Relaxed structures from a DFT study of an adatom of W on free-standing monolayer 2H-WTe2

They can include metastable forms and reference structures, such as a clean host or a free molecule. Learned potentials proposed many of the starting structures, and made any amorphous part.

A slab (Te72W37), relaxed in HSE06:
109
Lattice="21.1208 0 0 -10.5604 18.2912 0 0 0 20" pbc="T T F"
Te 0.001 2.323 8.136
Te -1.765 5.321 8.1
Te 1.765 5.321 8.1
Te 10.561 14.138 8.141
Te -5.156 17.199 8.083
Te 5.157 17.199 8.084
Te 7.023 2.015 8.211
Te 10.561 2.033 8.185
Te 14.099 2.015 8.21
Te 5.257 5.077 8.2
Te 8.791 5.069 8.221
Te 12.331 5.069 8.222
Te 15.865 5.076 8.2
Te 7.044 8.12 8.203
Te 10.561 8.108 8.184
Te 14.077 8.119 8.202
Te -3.548 8.195 8.215
Te 0 8.244 8.189
Te 3.549 8.195 8.214
Te 8.789 11.148 8.221
Te 12.331 11.148 8.221
Te -5.279 11.182 8.171
Te -1.758 11.211 8.197
Te 1.758 11.211 8.198
Te 5.279 11.182 8.171
Te -7.005 14.207 8.227
Te -3.491 14.196 8.202
Te 0 14.23 8.178
Te 3.492 14.196 8.201
Te 7.005 14.207 8.228
Te -1.743 17.266 8.219
Te 1.744 17.266 8.219
Te 3.431 1.985 8.302
Te 17.692 1.984 8.302
Te -8.787 17.175 8.252
Te 8.789 17.175 8.252
W 10.561 0.025 10
W 1.413 0.898 10
W 19.711 0.897 9.999
W 8.804 3.017 10
W 12.319 3.016 10
W 5.276 3.056 10
W 15.846 3.055 10
W -1.7 3.487 10
W 1.701 3.488 10
W -3.515 6.149 10
W 3.516 6.149 10.001
W 7.006 6.089 10
W 10.56 6.101 10
W 14.116 6.09 10
W 0 6.23 10.001
W 8.815 9.1 10
W 12.307 9.1 10
W -1.761 9.201 10
W 1.761 9.2 10.001
W 5.309 9.189 10
W 15.81 9.189 10
W -6.994 12.158 10
W -3.531 12.17 10
W -0.001 12.228 10
W 3.532 12.171 10
W 6.993 12.158 10
W 10.56 12.181 10
W 8.864 15.083 9.999
W 12.257 15.082 10
W -1.736 15.213 10
W 1.736 15.212 10
W -5.199 15.268 10
W 5.199 15.267 10
W -6.787 18.013 10
W 6.789 18.012 10
W -3.537 18.259 10
W 3.538 18.26 10
Te 3.431 1.983 11.698
Te 17.692 1.984 11.698
Te -8.787 17.175 11.747
Te 8.79 17.175 11.747
Te 7.023 2.015 11.79
Te 10.561 2.033 11.815
Te 14.099 2.015 11.79
Te 5.257 5.076 11.801
Te 8.791 5.069 11.78
Te 12.331 5.069 11.779
Te 15.865 5.076 11.8
Te 7.044 8.12 11.798
Te 10.561 8.108 11.817
Te 14.077 8.12 11.798
Te -3.549 8.195 11.786
Te 0 8.244 11.812
Te 3.549 8.195 11.787
Te 8.789 11.149 11.779
Te 12.331 11.148 11.779
Te -5.279 11.182 11.829
Te -1.758 11.211 11.803
Te 1.758 11.212 11.802
Te 5.279 11.182 11.829
Te -7.005 14.207 11.773
Te -3.492 14.196 11.799
Te 0 14.23 11.822
Te 3.492 14.196 11.799
Te 7.006 14.207 11.772
Te -1.743 17.266 11.782
Te 1.744 17.266 11.781
Te 0.001 2.322 11.864
Te -1.765 5.32 11.901
Te 1.765 5.32 11.901
Te 10.56 14.138 11.859
Te -5.156 17.199 11.917
Te 5.158 17.199 11.916

A slab (Te72W37, charge +2, net moment 2 μB), relaxed in HSE06:
109
Lattice="21.1208 0 0 -10.5604 18.2912 0 0 0 20" pbc="T T F"
Te 8.649 17.167 7.398
Te -6.926 14.184 7.644
Te 10.488 14.214 7.567
Te 14.029 2.039 7.707
Te 17.566 2.038 7.698
Te 0.031 2.166 7.69
Te -1.765 5.136 7.693
Te 1.786 5.133 7.711
Te 12.292 5.085 7.728
Te 15.825 5.095 7.713
Te -3.516 8.142 7.708
Te 10.54 8.125 7.716
Te 14.071 8.13 7.711
Te -5.234 11.148 7.69
Te -1.743 11.193 7.733
Te 1.765 11.196 7.749
Te 5.277 11.189 7.744
Te 8.812 11.178 7.746
Te 12.32 11.189 7.742
Te 3.502 14.236 7.741
Te 1.708 17.276 7.744
Te 5.217 17.299 7.727
Te 7.016 2.021 7.809
Te 10.525 2.036 7.766
Te 5.27 5.072 7.799
Te 8.777 5.075 7.775
Te 0.012 8.144 7.751
Te 3.535 8.141 7.775
Te 7.036 8.136 7.753
Te -3.527 14.249 7.805
Te -0.014 14.242 7.766
Te 7.037 14.231 7.772
Te -1.809 17.29 7.804
Te 3.504 1.96 7.945
Te -5.383 17.314 7.921
Te -8.926 17.274 8.2
W 20.457 0.126 9.334
W 12.288 14.838 9.414
W 14.021 0.029 9.529
W 15.801 3.042 9.496
W 12.308 3.06 9.537
W 19.318 3.107 9.476
W -3.519 6.116 9.508
W 0.015 6.083 9.532
W 10.555 6.117 9.541
W 14.064 6.102 9.512
W -5.279 9.143 9.511
W 8.813 9.144 9.543
W 12.299 9.132 9.511
W -1.774 9.157 9.526
W -6.969 12.173 9.494
W -3.521 12.159 9.539
W 7.049 12.191 9.541
W 10.555 12.313 9.505
W 5.266 15.27 9.527
W 8.854 15.354 9.532
W 7.112 18.237 9.457
W 7.021 0.011 9.64
W 10.547 0.008 9.572
W 8.785 3.045 9.586
W 5.312 3.07 9.631
W 1.78 3.201 9.588
W 3.493 6.103 9.58
W 7.032 6.126 9.571
W 1.768 9.173 9.551
W 5.3 9.176 9.559
W 0.005 12.202 9.552
W 3.527 12.212 9.551
W -5.321 15.23 9.619
W -1.755 15.249 9.589
W 1.758 15.254 9.556
W -7.029 18.262 9.884
W 11.369 16.861 10.749
Te -0.027 2.021 11.242
Te 17.583 2.03 11.258
Te 14.068 2.051 11.333
Te -1.778 5.09 11.318
Te 12.319 5.096 11.331
Te 15.832 5.084 11.296
Te -3.53 8.129 11.319
Te -0.014 8.14 11.319
Te 10.569 8.141 11.347
Te 14.074 8.131 11.308
Te -5.272 11.143 11.337
Te -1.754 11.167 11.343
Te 8.836 11.204 11.318
Te 12.331 11.193 11.264
Te 3.53 14.247 11.348
Te 7.054 14.257 11.294
Te 5.278 17.32 11.287
Te 10.572 2.048 11.364
Te 7.063 2.053 11.434
Te 5.286 5.14 11.39
Te 8.807 5.106 11.357
Te 1.729 5.168 11.422
Te 3.526 8.165 11.353
Te 7.054 8.163 11.363
Te 1.766 11.195 11.355
Te 5.288 11.206 11.358
Te -7.064 14.138 11.356
Te -3.511 14.172 11.36
Te 0.015 14.222 11.367
Te -1.734 17.274 11.397
Te 1.754 17.282 11.361
Te 3.513 2.194 11.454
Te 10.545 14.291 11.458
Te -5.166 17.187 11.507
Te 8.759 17.254 11.535
Te -8.223 17.643 12.602

A slab (Te72W37, charge +1, net moment 5 μB), relaxed in HSE06:
109
Lattice="21.1208 0 0 -10.5604 18.2912 0 0 0 20" pbc="T T F"
Te 10.56 2.035 7.435
Te 8.801 5.082 7.433
Te 12.319 5.082 7.433
Te -3.522 8.128 7.436
Te 3.522 8.128 7.437
Te 7.043 8.128 7.436
Te 10.56 8.128 7.433
Te 14.078 8.128 7.435
Te -5.282 11.177 7.436
Te -1.761 11.177 7.436
Te 1.762 11.177 7.436
Te 5.283 11.177 7.437
Te 0 14.228 7.436
Te -1.76 17.277 7.436
Te 1.761 17.277 7.436
Te 3.519 2.032 7.477
Te 7.035 2.036 7.457
Te 14.086 2.036 7.456
Te 17.601 2.033 7.475
Te -1.764 5.069 7.472
Te 1.764 5.068 7.474
Te 5.281 5.074 7.457
Te 15.84 5.074 7.456
Te 0 8.115 7.456
Te 8.806 11.181 7.457
Te 12.314 11.181 7.456
Te -7.053 14.23 7.473
Te -3.533 14.234 7.456
Te 3.533 14.234 7.456
Te 7.054 14.23 7.473
Te 10.56 14.227 7.476
Te -5.289 17.285 7.473
Te 5.29 17.285 7.472
Te 0 1.996 7.61
Te -8.831 17.293 7.61
Te 8.832 17.294 7.61
W 7.057 -0.002 9.25
W 10.561 0.002 9.233
W 14.064 -0.001 9.25
W 8.807 3.055 9.237
W 12.314 3.055 9.237
W -3.527 6.112 9.249
W 7.049 6.099 9.237
W 10.56 6.097 9.232
W 14.072 6.099 9.237
W -5.281 9.145 9.233
W -1.767 9.148 9.237
W 1.767 9.148 9.237
W 5.282 9.145 9.234
W 8.803 9.137 9.237
W 12.318 9.137 9.237
W -7.03 12.18 9.249
W -3.522 12.187 9.237
W 0 12.194 9.232
W 3.522 12.188 9.237
W -1.755 15.248 9.237
W 1.755 15.248 9.237
W 3.574 0.041 9.31
W 17.547 0.042 9.309
W 5.278 3.047 9.269
W 15.843 3.048 9.268
W 1.822 3.074 9.31
W 19.298 3.075 9.308
W 0 6.087 9.268
W 3.527 6.112 9.251
W 7.031 12.181 9.25
W 10.561 12.197 9.268
W -5.289 15.248 9.267
W 5.29 15.248 9.268
W 8.81 15.177 9.31
W 12.311 15.176 9.309
W 0.001 0 9.461
Te 7.065 2.038 11.044
Te 10.561 2.034 11.033
Te 14.057 2.038 11.044
Te 5.297 5.099 11.045
Te 8.807 5.085 11.035
Te 12.314 5.085 11.034
Te 15.824 5.099 11.044
Te -3.527 8.147 11.04
Te 0 8.146 11.037
Te 3.527 8.147 11.041
Te 7.042 8.129 11.034
Te 10.561 8.122 11.035
Te 14.08 8.129 11.033
Te -5.269 11.163 11.041
Te -1.757 11.18 11.033
Te 1.757 11.18 11.033
Te 5.269 11.164 11.041
Te 8.793 11.155 11.044
Te 12.328 11.155 11.044
Te -3.506 14.218 11.037
Te 0 14.223 11.033
Te 3.506 14.219 11.037
Te -1.741 17.273 11.041
Te 1.742 17.273 11.041
Te 3.564 2.058 11.118
Te 17.557 2.058 11.117
Te -0.002 2.232 11.127
Te -1.789 5.138 11.075
Te 1.788 5.138 11.076
Te -7.004 14.172 11.075
Te 7.005 14.174 11.076
Te 10.561 14.176 11.117
Te -8.625 17.173 11.127
Te 8.628 17.177 11.127
Te -5.215 17.271 11.076
Te 5.216 17.272 11.076
W -10.553 18.289 12.567

A slab (Te72W37, net moment 4 μB), relaxed in HSE06:
109
Lattice="21.1208 0 0 -10.5604 18.2912 0 0 0 20" pbc="T T F"
Te 7.032 2.036 7.53
Te 10.562 2.034 7.5
Te 14.093 2.035 7.535
Te 17.606 2.032 7.548
Te 5.278 5.072 7.53
Te 8.802 5.082 7.5
Te 12.322 5.082 7.497
Te 15.845 5.072 7.529
Te -3.518 8.129 7.502
Te 0.002 8.113 7.526
Te 3.521 8.129 7.505
Te 7.042 8.13 7.5
Te 10.562 8.13 7.497
Te 14.082 8.13 7.503
Te -5.28 11.181 7.502
Te -1.759 11.179 7.506
Te 1.762 11.179 7.502
Te 5.283 11.18 7.502
Te 8.809 11.188 7.535
Te 12.315 11.186 7.529
Te -3.534 14.237 7.526
Te 0.002 14.228 7.502
Te 3.537 14.237 7.532
Te 7.059 14.238 7.549
Te 10.563 14.231 7.548
Te -1.76 17.276 7.505
Te 1.763 17.277 7.502
Te 5.3 17.286 7.549
Te 3.52 2.032 7.55
Te -1.758 5.061 7.555
Te 1.761 5.061 7.552
Te -7.057 14.238 7.555
Te -5.298 17.286 7.553
Te 0.003 1.975 7.741
Te -8.85 17.306 7.742
Te 8.852 17.305 7.748
W 10.565 0.002 9.298
W 5.274 3.045 9.343
W 15.855 3.047 9.343
W 8.811 3.055 9.302
W 12.31 3.059 9.302
W -3.525 6.121 9.319
W 0.003 6.093 9.345
W 3.525 6.118 9.319
W 7.051 6.103 9.302
W 10.564 6.099 9.295
W 14.071 6.099 9.302
W -5.275 9.148 9.298
W -1.765 9.149 9.304
W 5.284 9.149 9.298
W 8.804 9.131 9.302
W 12.318 9.136 9.302
W 1.767 9.153 9.305
W -7.022 12.178 9.319
W -3.52 12.189 9.304
W 0.004 12.197 9.299
W 3.522 12.183 9.305
W 7.02 12.185 9.319
W 10.566 12.207 9.343
W -5.283 15.248 9.345
W -1.751 15.245 9.305
W 1.751 15.25 9.305
W 5.294 15.251 9.345
W -3.499 18.286 9.319
W 3.502 18.279 9.319
W 3.601 0.069 9.398
W 17.515 0.07 9.398
W 1.861 3.085 9.397
W 19.265 3.083 9.398
W 8.818 15.133 9.397
W 12.302 15.142 9.398
W 0.006 0.004 9.636
Te 7.069 2.038 11.109
Te 10.562 2.033 11.099
Te 14.056 2.038 11.105
Te 5.299 5.103 11.109
Te 8.81 5.086 11.096
Te 12.315 5.086 11.099
Te 15.824 5.104 11.11
Te 7.042 8.13 11.098
Te 10.562 8.122 11.099
Te 14.083 8.131 11.095
Te -3.526 8.151 11.108
Te 0.002 8.153 11.107
Te 3.529 8.151 11.106
Te -5.264 11.162 11.108
Te -1.754 11.181 11.097
Te 1.757 11.181 11.101
Te 5.268 11.162 11.109
Te 8.792 11.154 11.105
Te 12.332 11.152 11.11
Te -3.499 14.216 11.108
Te 0.002 14.223 11.101
Te 3.503 14.217 11.102
Te -1.737 17.272 11.106
Te 1.74 17.272 11.11
Te 3.578 2.066 11.218
Te 17.547 2.066 11.219
Te 1.795 5.149 11.154
Te -1.793 5.15 11.151
Te -6.997 14.163 11.151
Te 7 14.164 11.157
Te 10.562 14.163 11.219
Te 8.575 17.145 11.238
Te -5.204 17.272 11.154
Te 5.206 17.271 11.157
Te 0 2.301 11.251
Te -8.566 17.14 11.253
W 0.003 0.002 12.503

A slab (Te72W37, net moment 6 μB), relaxed in HSE06:
109
Lattice="21.1208 0 0 -10.5604 18.2912 0 0 0 20" pbc="T T F"
Te 7.038 2.033 7.246
Te 10.561 2.032 7.239
Te 14.083 2.033 7.246
Te 5.28 5.079 7.246
Te 8.801 5.081 7.237
Te 12.321 5.081 7.237
Te 15.842 5.079 7.246
Te -3.52 8.129 7.24
Te 0 8.122 7.249
Te 3.52 8.129 7.24
Te 7.04 8.13 7.239
Te 10.561 8.129 7.237
Te 14.081 8.13 7.239
Te -5.28 11.178 7.24
Te -1.76 11.178 7.242
Te 1.761 11.178 7.241
Te 5.28 11.178 7.24
Te 8.802 11.18 7.246
Te 12.32 11.18 7.246
Te -3.526 14.23 7.249
Te 0 14.227 7.241
Te 3.527 14.23 7.25
Te -1.76 17.275 7.24
Te 1.761 17.275 7.24
Te 0 2.017 7.308
Te 3.521 2.033 7.253
Te 17.6 2.033 7.253
Te -1.762 5.074 7.255
Te 1.762 5.074 7.254
Te -7.047 14.229 7.255
Te 7.048 14.229 7.254
Te 10.561 14.225 7.252
Te -8.814 17.283 7.308
Te -5.285 17.28 7.254
Te 5.286 17.28 7.254
Te 8.814 17.283 7.308
W 7.047 -0.001 9.042
W 10.561 0 9.036
W 14.074 -0.001 9.042
W 5.281 3.049 9.047
W 15.841 3.049 9.047
W 8.803 3.051 9.036
W 12.318 3.051 9.036
W -3.523 6.104 9.042
W 3.523 6.103 9.042
W 7.044 6.098 9.036
W 10.561 6.097 9.033
W 14.078 6.098 9.036
W -5.28 9.146 9.036
W -1.762 9.146 9.039
W 1.763 9.146 9.039
W 5.28 9.146 9.036
W 8.802 9.142 9.036
W 12.32 9.142 9.036
W -7.035 12.189 9.042
W -3.521 12.192 9.039
W 0 12.194 9.037
W 3.521 12.191 9.039
W 7.036 12.189 9.042
W 10.561 12.194 9.047
W -1.758 15.245 9.039
W 1.758 15.245 9.039
W 0 0 9.121
W 3.54 0.02 9.064
W 17.581 0.02 9.064
W 1.787 3.056 9.064
W 19.334 3.056 9.064
W 0 6.091 9.05
W -5.286 15.246 9.05
W 5.286 15.246 9.05
W 8.808 15.216 9.064
W 12.313 15.216 9.064
Te 7.049 2.035 10.836
Te 10.561 2.033 10.832
Te 14.072 2.035 10.836
Te -1.771 5.099 10.849
Te 1.772 5.099 10.85
Te 5.287 5.087 10.836
Te 8.803 5.083 10.832
Te 12.318 5.083 10.832
Te 15.834 5.087 10.836
Te -3.523 8.135 10.837
Te 0 8.133 10.835
Te 3.523 8.135 10.837
Te 7.041 8.129 10.832
Te 10.561 8.127 10.832
Te 14.08 8.129 10.832
Te -5.276 11.173 10.837
Te -1.759 11.179 10.834
Te 1.759 11.179 10.835
Te 5.277 11.173 10.837
Te 8.798 11.169 10.836
Te 12.323 11.169 10.836
Te -7.03 14.208 10.849
Te -3.517 14.225 10.835
Te 0 14.226 10.835
Te 3.517 14.225 10.835
Te 7.031 14.208 10.85
Te -5.259 17.276 10.85
Te -1.754 17.275 10.837
Te 1.754 17.275 10.837
Te 5.259 17.276 10.85
Te 3.54 2.044 10.868
Te 17.581 2.044 10.868
Te 0 2.104 10.888
Te 10.561 14.204 10.869
Te -8.739 17.24 10.888
Te 8.739 17.24 10.888
W 0 0 12.763

A slab (Te72W37, charge -1, net moment 5 μB), relaxed in HSE06:
109
Lattice="21.1208 0 0 -10.5604 18.2912 0 0 0 20" pbc="T T F"
Te 7.038 2.031 7.35
Te 17.601 2.117 7.265
Te 12.327 5.083 7.332
Te -3.517 8.145 7.334
Te 7.042 8.123 7.338
Te 14.086 8.141 7.347
Te 1.76 11.174 7.342
Te 12.323 11.178 7.348
Te -3.525 14.236 7.347
Te 3.519 14.214 7.335
Te 7.049 14.192 7.343
Te 10.575 14.213 7.341
Te 1.782 17.275 7.333
Te 3.507 2.028 7.383
Te 10.576 2.029 7.364
Te 14.109 2.039 7.361
Te -1.755 5.092 7.38
Te 1.759 5.07 7.36
Te 5.278 5.072 7.368
Te 8.804 5.077 7.352
Te 15.841 5.097 7.373
Te 0 8.13 7.364
Te 3.518 8.122 7.357
Te 10.566 8.124 7.353
Te -5.276 11.186 7.351
Te -1.759 11.185 7.352
Te 5.275 11.169 7.368
Te 8.813 11.172 7.374
Te -7.054 14.236 7.386
Te 0.01 14.233 7.37
Te -8.837 17.289 7.426
Te -5.289 17.284 7.375
Te -1.755 17.277 7.351
Te 5.343 17.26 7.449
Te -0.022 2.012 7.454
Te 8.778 17.263 7.514
W 14.052 0.009 9.15
W 8.796 3.044 9.145
W 12.343 3.072 9.143
W 7.048 6.105 9.146
W 10.576 6.085 9.142
W 14.057 6.114 9.143
W 5.289 9.122 9.147
W 8.796 9.12 9.146
W -5.266 9.15 9.143
W -1.774 9.153 9.147
W 1.762 9.156 9.149
W 12.328 9.151 9.144
W -3.517 12.209 9.146
W 0.009 12.181 9.146
W 3.492 12.198 9.15
W -1.772 15.248 9.147
W 1.79 15.258 9.148
W 0.021 18.269 9.144
W 3.528 0.006 9.185
W 7.054 0.009 9.153
W 17.591 0.267 9.179
W 5.289 3.036 9.162
W 15.891 3.049 9.159
W 1.778 3.076 9.187
W 19.272 3.064 9.178
W -3.518 6.144 9.151
W 0.021 6.102 9.164
W 3.51 6.094 9.155
W 7.039 12.189 9.156
W 10.593 12.203 9.161
W 14.081 12.175 9.151
W 5.285 15.113 9.166
W 8.815 15.078 9.183
W -5.266 15.246 9.163
W 12.286 15.223 9.182
W 0.027 0.003 9.269
Te 10.577 2.029 10.923
Te 14.095 2.041 10.94
Te -1.77 5.122 10.949
Te 5.288 5.083 10.94
Te 8.809 5.078 10.936
Te 15.832 5.108 10.928
Te -0.002 8.146 10.943
Te 3.521 8.131 10.943
Te 10.568 8.12 10.934
Te 14.086 8.14 10.939
Te -5.271 11.179 10.941
Te -1.759 11.186 10.94
Te 5.269 11.161 10.932
Te 8.81 11.158 10.933
Te -7.031 14.207 10.945
Te 0.009 14.232 10.923
Te 8.672 17.211 10.928
Te -1.745 17.276 10.943
Te 5.304 17.261 10.882
Te 3.533 2.04 10.979
Te 7.054 2.032 10.956
Te -0.026 2.135 11.012
Te 1.771 5.106 10.979
Te 12.324 5.084 10.952
Te 7.044 8.122 10.953
Te -3.521 8.152 10.959
Te 1.757 11.175 10.954
Te 12.33 11.164 10.955
Te -3.512 14.227 10.956
Te 3.503 14.208 10.974
Te 7.028 14.165 10.995
Te 10.576 14.186 11.017
Te -8.723 17.221 11.035
Te -5.251 17.276 10.959
Te 1.774 17.276 10.96
Te 17.581 2.131 11.09
W 10.48 18.265 12.735

A slab (Te72W37, charge -1, net moment 7 μB), relaxed in HSE06:
109
Lattice="21.1208 0 0 -10.5604 18.2912 0 0 0 20" pbc="T T F"
Te -0.001 2.014 7.339
Te 3.521 2.032 7.271
Te 7.037 2.033 7.264
Te 10.561 2.032 7.252
Te 14.084 2.033 7.264
Te 17.601 2.033 7.272
Te -1.762 5.072 7.274
Te 1.76 5.071 7.276
Te 5.279 5.078 7.262
Te 8.8 5.081 7.252
Te 12.32 5.081 7.253
Te 15.841 5.077 7.264
Te -3.52 8.128 7.256
Te -0.001 8.121 7.264
Te 3.519 8.128 7.257
Te 7.039 8.13 7.253
Te 10.559 8.131 7.252
Te 14.08 8.13 7.253
Te -5.281 11.178 7.256
Te -1.76 11.177 7.257
Te 1.761 11.178 7.257
Te 5.28 11.179 7.256
Te 8.802 11.182 7.265
Te 12.318 11.182 7.263
Te -7.048 14.231 7.276
Te -3.527 14.231 7.264
Te 0.001 14.227 7.257
Te 3.528 14.231 7.266
Te 7.048 14.231 7.274
Te 10.56 14.227 7.271
Te -8.814 17.285 7.339
Te -5.286 17.28 7.271
Te -1.76 17.275 7.256
Te 1.762 17.275 7.257
Te 5.289 17.281 7.277
Te 8.818 17.284 7.34
W 10.561 0.001 9.048
W 8.805 3.05 9.047
W 12.317 3.051 9.048
W 7.043 6.1 9.047
W 10.56 6.098 9.044
W 14.077 6.1 9.048
W -5.281 9.145 9.047
W 5.281 9.146 9.048
W 8.799 9.142 9.047
W 12.32 9.143 9.047
W 0 12.194 9.048
W 3.548 0.024 9.083
W 14.073 0 9.056
W 17.581 0.026 9.085
W 5.279 3.05 9.061
W 15.841 3.047 9.063
W 1.793 3.054 9.083
W 19.328 3.058 9.084
W -3.523 6.104 9.056
W -0.003 6.093 9.065
W 3.524 6.103 9.055
W -1.762 9.145 9.05
W 1.76 9.146 9.05
W -7.036 12.187 9.055
W -3.52 12.192 9.05
W 3.52 12.192 9.051
W 7.034 12.19 9.056
W 10.562 12.196 9.062
W -5.282 15.248 9.065
W -1.758 15.244 9.05
W 1.759 15.244 9.051
W 5.286 15.243 9.067
W 8.809 15.209 9.085
W 12.31 15.211 9.083
W -3.513 18.289 9.055
W 0.002 0.001 9.153
Te 7.051 2.036 10.844
Te 10.56 2.033 10.841
Te 14.07 2.036 10.847
Te 5.288 5.088 10.846
Te 8.803 5.083 10.839
Te 12.317 5.083 10.839
Te 15.832 5.088 10.846
Te -3.524 8.136 10.845
Te -0.001 8.135 10.846
Te 3.523 8.136 10.845
Te 7.04 8.13 10.841
Te 10.56 8.127 10.84
Te 14.079 8.13 10.841
Te -5.276 11.172 10.845
Te -1.759 11.178 10.842
Te 1.759 11.178 10.843
Te 5.275 11.172 10.846
Te 8.798 11.169 10.845
Te 12.323 11.168 10.846
Te -3.515 14.224 10.845
Te 0 14.225 10.842
Te 3.515 14.223 10.846
Te -1.752 17.274 10.845
Te 1.753 17.274 10.846
Te 3.544 2.045 10.886
Te 17.579 2.047 10.888
Te 0.001 2.114 10.905
Te -1.773 5.103 10.864
Te 1.772 5.102 10.86
Te -7.026 14.205 10.86
Te 7.028 14.205 10.865
Te 10.561 14.2 10.888
Te -8.726 17.234 10.903
Te 8.732 17.234 10.906
Te -5.253 17.275 10.864
Te 5.256 17.275 10.862
W 0.007 -0.001 12.748

A slab (Te72W37, charge -1, net moment 5 μB), relaxed in HSE06:
109
Lattice="21.1208 0 0 -10.5604 18.2912 0 0 0 20" pbc="T T F"
Te 3.518 2.031 7.285
Te 7.034 2.031 7.29
Te 10.557 2.03 7.274
Te 14.081 2.031 7.291
Te 17.596 2.032 7.284
Te -1.765 5.071 7.299
Te 1.759 5.071 7.298
Te 5.276 5.076 7.29
Te 8.798 5.079 7.275
Te 12.317 5.079 7.274
Te 15.839 5.076 7.29
Te -3.522 8.129 7.278
Te -0.003 8.121 7.289
Te 3.516 8.129 7.279
Te 7.037 8.128 7.274
Te 10.557 8.127 7.274
Te 14.078 8.128 7.275
Te -5.282 11.176 7.278
Te -1.763 11.176 7.28
Te 1.757 11.176 7.279
Te 5.275 11.176 7.278
Te 8.799 11.179 7.291
Te 12.316 11.179 7.29
Te -7.051 14.227 7.299
Te -3.529 14.228 7.289
Te -0.003 14.224 7.279
Te 3.523 14.228 7.289
Te 7.045 14.227 7.298
Te 10.557 14.223 7.284
Te -5.289 17.279 7.298
Te -1.762 17.272 7.279
Te 1.756 17.272 7.278
Te 5.283 17.279 7.298
Te -0.003 2.01 7.38
Te -8.821 17.283 7.38
Te 8.814 17.283 7.381
W 3.553 0.036 9.108
W 10.558 0 9.071
W 17.561 0.039 9.108
W 5.268 3.042 9.086
W 15.847 3.042 9.086
W 1.808 3.059 9.108
W 8.804 3.05 9.071
W 12.31 3.051 9.071
W 19.305 3.057 9.108
W -3.525 6.108 9.079
W -0.003 6.092 9.089
W 3.518 6.107 9.079
W 7.043 6.1 9.071
W 10.558 6.096 9.068
W 14.07 6.098 9.071
W -1.765 9.146 9.074
W 1.758 9.147 9.074
W 5.279 9.143 9.071
W 8.797 9.135 9.071
W 12.317 9.136 9.071
W 15.836 9.143 9.071
W -7.034 12.185 9.079
W -3.522 12.19 9.074
W -0.003 12.192 9.073
W 3.516 12.189 9.074
W 7.026 12.186 9.079
W 10.558 12.203 9.086
W -5.285 15.243 9.09
W -1.76 15.24 9.074
W 1.753 15.241 9.074
W 5.28 15.243 9.089
W 8.813 15.189 9.108
W 12.301 15.19 9.108
W -3.513 18.285 9.079
W 3.506 18.283 9.079
W 21.118 -0.002 9.198
Te 3.543 2.045 10.921
Te 7.048 2.033 10.866
Te 10.557 2.031 10.867
Te 14.067 2.033 10.865
Te 17.571 2.046 10.923
Te -0.004 2.129 10.924
Te -1.778 5.104 10.885
Te 1.772 5.104 10.887
Te 5.285 5.087 10.866
Te 8.801 5.081 10.864
Te 12.314 5.081 10.865
Te 15.83 5.087 10.866
Te -3.526 8.136 10.871
Te -0.003 8.135 10.87
Te 3.52 8.136 10.87
Te 7.038 8.127 10.867
Te 10.557 8.124 10.865
Te 14.077 8.127 10.866
Te -5.277 11.169 10.87
Te -1.761 11.177 10.868
Te 1.755 11.177 10.868
Te 5.271 11.169 10.871
Te 8.794 11.165 10.865
Te 12.32 11.165 10.866
Te -7.029 14.199 10.886
Te -3.517 14.221 10.87
Te -0.003 14.223 10.868
Te 3.511 14.221 10.869
Te 7.023 14.199 10.887
Te 10.557 14.194 10.922
Te -8.718 17.224 10.925
Te 8.712 17.224 10.923
Te -5.254 17.273 10.887
Te -1.754 17.271 10.87
Te 1.748 17.271 10.871
Te 5.248 17.274 10.886
W 10.557 18.289 12.726
